Relaxed structures from a DFT study of gaseous EtNH2; name: ethylamine

They can include metastable forms and fragments. An ion may have rearranged or come apart. Learned potentials proposed many of the starting structures.

The neutral form of the molecule with SMILES CCN (2 C, 7 H and 1 N atoms, singlet), relaxed in ωB97X-D3(BJ):
10
pbc="F F F"
C -1.071 0.114 0.013
C 0.326 -0.259 0.509
N 1.418 0.026 -0.422
H -1.134 1.185 -0.202
H -1.314 -0.428 -0.906
H -1.835 -0.127 0.759
H 0.362 -1.326 0.747
H 0.54 0.27 1.443
H 1.436 1.014 -0.647
H 1.271 -0.469 -1.295

The cation of the molecule with SMILES CCN (2 C, 7 H and 1 N atoms, charge +1, doublet), relaxed in ωB97X-D3(BJ):
10
pbc="F F F"
C 1.08 -0.311 -0.299
C -0.126 0.539 0.037
N -1.291 -0.202 0.355
H 1.922 0.343 -0.528
H 0.89 -0.935 -1.174
H 1.364 -0.943 0.545
H -0.418 1.238 -0.773
H 0.039 1.231 0.888
H -2.164 0.264 0.6
H -1.295 -1.223 0.349

The neutral form of the molecule with SMILES C[CH]N (2 C, 6 H and 1 N atoms, doublet), relaxed in ωB97X-D3(BJ):
9
pbc="F F F"
C -1.102 0.084 -0.054
C 0.264 0.085 0.542
N 1.343 -0.1 -0.329
H -1.864 0.147 0.725
H -1.258 0.928 -0.745
H -1.286 -0.834 -0.625
H 0.474 0.719 1.398
H 1.192 -0.807 -1.035
H 2.237 -0.223 0.123

The anion of the molecule with SMILES C[CH]N (2 C, 6 H and 1 N atoms, charge -1, singlet), relaxed in ωB97X-D3(BJ):
9
pbc="F F F"
C -0.947 -0.032 0.307
C 0.334 0.773 0.161
N 1.438 -0.086 -0.33
H -1.815 0.623 0.471
H -0.913 -0.733 1.155
H -1.185 -0.672 -0.593
H 0.163 1.538 -0.615
H 1.83 -0.612 0.441
H 1.094 -0.799 -0.997

The neutral form of the molecule with SMILES [CH2]CN (2 C, 6 H and 1 N atoms, doublet), relaxed in ωB97X-D3(BJ):
9
pbc="F F F"
C 1.186 0.408 0.198
C -0.054 -0.409 0.228
N -1.179 0.322 -0.356
H 1.112 1.488 0.228
H 2.157 -0.06 0.305
H -0.321 -0.636 1.273
H 0.138 -1.385 -0.247
H -1.007 0.494 -1.34
H -2.032 -0.221 -0.289

The anion of the molecule with SMILES [CH2]CN (2 C, 6 H and 1 N atoms, charge -1, singlet), relaxed in ωB97X-D3(BJ):
9
pbc="F F F"
C 1.104 0.381 -0.108
C -0.138 -0.267 0.423
N -1.387 -0.103 -0.419
H 1.553 1.12 0.564
H 1.865 -0.32 -0.471
H -0.419 0.132 1.41
H -0.048 -1.36 0.549
H -1.406 0.897 -0.618
H -1.124 -0.481 -1.329
